Relaxed structures: I41/amd ScPO4(110) on R-3c Ga2O3(01-12)

2 cells of ScPO4(110) on 2 of Ga2O3(01-12), with [1-1-1] along [01-1-1]; the film is strained by +3.3% and −4.5% in the plane and +1.2% along its normal. The learned potential PET-MAD placed the film on the substrate, for up to three pairs of terminations. DFT then relaxed up to 6 Å on each side of the interface, with the rest of the substrate held and the rest of the film rigid, and the same atoms of each slab alone.

The interface (40 Ga, 124 O, 16 P and 16 Sc atoms), relaxed in r2SCAN+rVV10:
196
Lattice="0 5.3197 0 -9.971 0 0 0 0 50.4" pbc="T T F"
O -8.208 0.865 6.902
O -3.223 0.865 6.902
O -9.237 3.525 6.902
O -4.252 3.525 6.902
Ga -7.651 2.64 7.327
Ga -2.666 2.64 7.327
Ga -9.793 5.299 7.327
Ga -4.808 5.299 7.327
O -5.942 1.434 7.891
O -0.957 1.434 7.891
O -6.517 4.095 7.891
O -1.532 4.095 7.891
Ga -7.432 0.275 8.703
Ga -2.447 0.275 8.703
Ga -5.028 2.933 8.702
Ga -0.043 2.933 8.702
O -8.258 2.186 9.134
O -3.272 2.186 9.134
O -9.186 4.846 9.133
O -4.201 4.846 9.133
O -6.71 0.429 10.488
O -1.725 0.429 10.488
O -5.751 3.087 10.487
O -0.766 3.087 10.487
Ga -7.48 2.326 10.859
Ga -2.495 2.326 10.859
Ga -9.968 4.985 10.857
Ga -4.983 4.985 10.857
O -8.991 1.133 11.616
O -4.005 1.133 11.616
O -8.458 3.793 11.616
O -3.473 3.793 11.616
Ga -4.986 2.605 12.38
Ga 0 2.605 12.38
Ga -7.478 5.265 12.38
Ga -2.493 5.265 12.38
O -6.722 1.842 12.717
O -1.736 1.842 12.717
O -5.742 4.502 12.717
O -0.756 4.502 12.717
O -8.235 0.101 14.145
O -3.249 0.101 14.145
O -9.215 2.76 14.145
O -4.229 2.76 14.145
Ga -7.478 1.997 14.482
Ga -2.493 1.997 14.482
Ga -4.986 4.657 14.482
Ga 0 4.657 14.482
O -5.966 0.809 15.247
O -0.98 0.809 15.247
O -6.498 3.469 15.247
O -1.513 3.469 15.247
Ga -4.986 2.281 16.011
Ga 0 2.281 16.011
Ga -7.478 4.941 16.011
Ga -2.493 4.941 16.011
O -8.235 1.518 16.349
O -3.249 1.518 16.349
O -9.215 4.178 16.349
O -4.229 4.178 16.349
O -5.742 2.437 17.776
O -0.756 2.437 17.776
O -6.722 5.097 17.776
O -1.736 5.097 17.776
Ga -7.478 1.674 18.113
Ga -2.493 1.674 18.113
Ga -4.986 4.333 18.113
Ga 0 4.333 18.113
O -8.982 0.47 18.858
O -4.004 0.492 18.857
O -8.461 3.132 18.869
O -3.474 3.151 18.865
Ga -0.005 1.929 19.621
Ga -4.961 1.976 19.625
Ga -7.492 4.594 19.635
Ga -2.503 4.622 19.655
O -6.677 1.18 19.948
O -1.748 1.198 20.001
O -0.751 3.842 19.988
O -5.772 3.865 20.018
O -9.115 1.964 21.314
O -4.3 2.151 21.389
O -8.246 4.766 21.408
O -3.313 4.774 21.357
Ga -7.345 1.341 21.672
Ga -2.542 1.432 21.77
Ga -5.024 4.024 21.82
Ga -0.078 3.994 21.778
O -0.973 0.184 22.55
O -1.569 2.887 22.497
O -6.524 2.795 22.636
O -6.062 0.172 22.663
Ga -9.796 1.56 23.085
Ga -7.677 4.235 23.223
Ga -2.599 4.412 23.226
Ga -4.898 1.691 23.339
O -9.255 3.297 23.409
O -3.24 0.894 23.475
O -4.232 3.537 23.705
O -8.466 0.514 24.011
O -2.245 4.367 25.138
O -5.079 1.689 25.282
O -7.556 2.462 25.433
O -9.736 4.185 25.7
Sc -8.711 0.631 26.143
P -6.317 2.026 26.148
Sc -3.763 3.279 26.132
P -1.125 4.539 26.199
O -0.972 0.688 26.677
O -6.689 0.747 26.921
O -5.746 3.145 27.032
O -1.696 3.605 27.265
O -4.147 4.816 27.512
O -3.333 1.855 27.59
O -9.146 2.092 27.681
O -8.294 4.518 27.765
P -3.727 0.641 28.432
Sc -1.229 1.969 28.466
P -8.704 3.274 28.55
Sc -6.233 4.627 28.482
O -2.455 0.364 29.251
O -4.988 0.88 29.282
O -7.408 2.989 29.335
O -9.954 3.502 29.413
O -7.414 0.364 30.004
O -0.005 0.853 29.967
O -2.442 3.02 29.989
O -4.98 3.537 29.964
P -8.704 0.62 30.804
Sc -6.212 1.952 30.844
P -3.718 3.28 30.804
Sc -1.227 4.612 30.844
O -8.309 1.816 31.662
O -4.114 2.084 31.661
O -3.324 4.476 31.662
O -9.1 4.744 31.661
O -5.814 0.485 32.34
O -1.624 0.755 32.342
O -0.828 3.145 32.34
O -6.609 3.414 32.342
Sc -3.718 0.623 33.159
P -1.226 1.951 33.2
Sc -8.703 3.282 33.159
P -6.212 4.611 33.2
O -9.924 1.684 34.017
O -2.499 2.219 34.016
O -4.938 4.344 34.017
O -7.485 4.878 34.016
O -4.938 1.685 34.681
O -7.484 2.216 34.679
O -9.923 4.345 34.681
O -2.498 4.876 34.679
Sc -8.705 0.622 35.538
P -6.211 1.95 35.498
Sc -3.72 3.282 35.538
P -1.226 4.61 35.498
O -0.831 0.486 36.357
O -6.607 0.754 36.356
O -5.817 3.146 36.357
O -1.621 3.414 36.356
O -3.321 1.815 37.034
O -9.102 2.084 37.036
O -8.306 4.475 37.034
O -4.117 4.744 37.036
P -3.719 0.621 37.894
Sc -1.225 1.953 37.854
P -8.704 3.281 37.894
Sc -6.211 4.612 37.854
O -2.449 0.375 38.725
O -4.988 0.866 38.726
O -7.434 3.035 38.725
O -0.003 3.526 38.726
O -7.429 0.38 39.356
O -0.007 0.862 39.354
O -2.444 3.039 39.356
O -4.992 3.521 39.354
P -8.704 0.621 40.167
P -3.719 3.28 40.167
Sc -6.212 1.953 40.269
Sc -1.227 4.613 40.269
O -8.325 1.825 41.029
O -4.101 2.078 41.031
O -3.34 4.485 41.029
O -9.086 4.738 41.031
O -5.91 0.534 41.805
O -1.531 0.713 41.8
O -0.925 3.194 41.805
O -6.517 3.373 41.8
Sc -3.718 0.621 42.435
Sc -8.704 3.281 42.435
P -1.226 1.952 42.704
P -6.212 4.611 42.704
O -9.883 1.893 43.489
O -2.538 2.005 43.495
O -4.898 4.553 43.489
O -7.523 4.665 43.495

The strained slab of I41/amd ScPO4(110) alone (64 O, 16 P and 16 Sc atoms), relaxed in r2SCAN+rVV10:
96
Lattice="0 5.3197 0 -9.971 0 0 0 0 32" pbc="T T F"
O -4.895 1.888 6.866
O -7.522 2.006 6.864
O -9.881 4.548 6.866
O -2.536 4.666 6.864
P -6.209 1.948 7.652
P -1.224 4.608 7.652
Sc -8.702 0.619 7.908
Sc -3.716 3.279 7.908
O -0.925 0.531 8.549
O -5.91 3.191 8.549
O -6.51 0.709 8.553
O -1.524 3.369 8.553
O -3.332 1.825 9.326
O -9.088 2.073 9.324
O -8.317 4.484 9.325
O -4.102 4.733 9.324
Sc -1.224 1.949 10.093
Sc -6.209 4.609 10.093
P -3.717 0.619 10.184
P -8.702 3.279 10.184
O -2.44 0.374 10.996
O -4.992 0.863 10.997
O -7.426 3.034 10.996
O -0.007 3.522 10.997
O -7.429 0.373 11.624
O -0.003 0.863 11.624
O -2.444 3.033 11.624
O -4.988 3.522 11.624
P -8.701 0.617 12.455
Sc -6.21 1.95 12.495
P -3.716 3.277 12.455
Sc -1.224 4.609 12.495
O -8.307 1.814 13.314
O -4.112 2.081 13.313
O -3.322 4.474 13.314
O -9.097 4.741 13.313
O -5.811 0.482 13.991
O -1.621 0.752 13.993
O -0.826 3.142 13.991
O -6.607 3.412 13.993
Sc -3.715 0.62 14.81
Sc -8.701 3.28 14.81
P -1.224 1.948 14.851
P -6.209 4.608 14.851
O -9.921 1.681 15.668
O -2.497 2.216 15.668
O -4.936 4.341 15.668
O -7.483 4.876 15.668
O -4.935 1.683 16.332
O -7.481 2.213 16.331
O -9.921 4.343 16.332
O -2.496 4.873 16.331
P -6.209 1.947 17.15
P -1.223 4.607 17.15
Sc -8.703 0.62 17.19
Sc -3.717 3.28 17.19
O -0.829 0.484 18.008
O -6.605 0.751 18.007
O -5.814 3.144 18.008
O -1.619 3.411 18.007
O -3.319 1.812 18.686
O -9.1 2.082 18.688
O -8.304 4.472 18.686
O -4.114 4.742 18.688
P -3.716 0.618 19.546
Sc -1.223 1.95 19.505
P -8.702 3.278 19.546
Sc -6.208 4.61 19.505
O -2.446 0.373 20.377
O -4.986 0.863 20.378
O -7.432 3.033 20.377
O 0 3.523 20.378
O -7.427 0.377 21.008
O -0.005 0.859 21.005
O -2.441 3.037 21.008
O -4.99 3.519 21.005
P -8.702 0.618 21.819
P -3.716 3.278 21.819
Sc -6.21 1.95 21.92
Sc -1.224 4.61 21.92
O -8.323 1.823 22.68
O -4.098 2.076 22.682
O -3.337 4.482 22.68
O -9.084 4.736 22.682
O -5.908 0.531 23.456
O -1.529 0.71 23.451
O -0.922 3.191 23.456
O -6.514 3.37 23.451
Sc -3.716 0.619 24.086
Sc -8.701 3.279 24.086
P -1.224 1.949 24.356
P -6.21 4.609 24.356
O -9.881 1.89 25.14
O -2.535 2.003 25.146
O -4.895 4.55 25.14
O -7.521 4.663 25.146
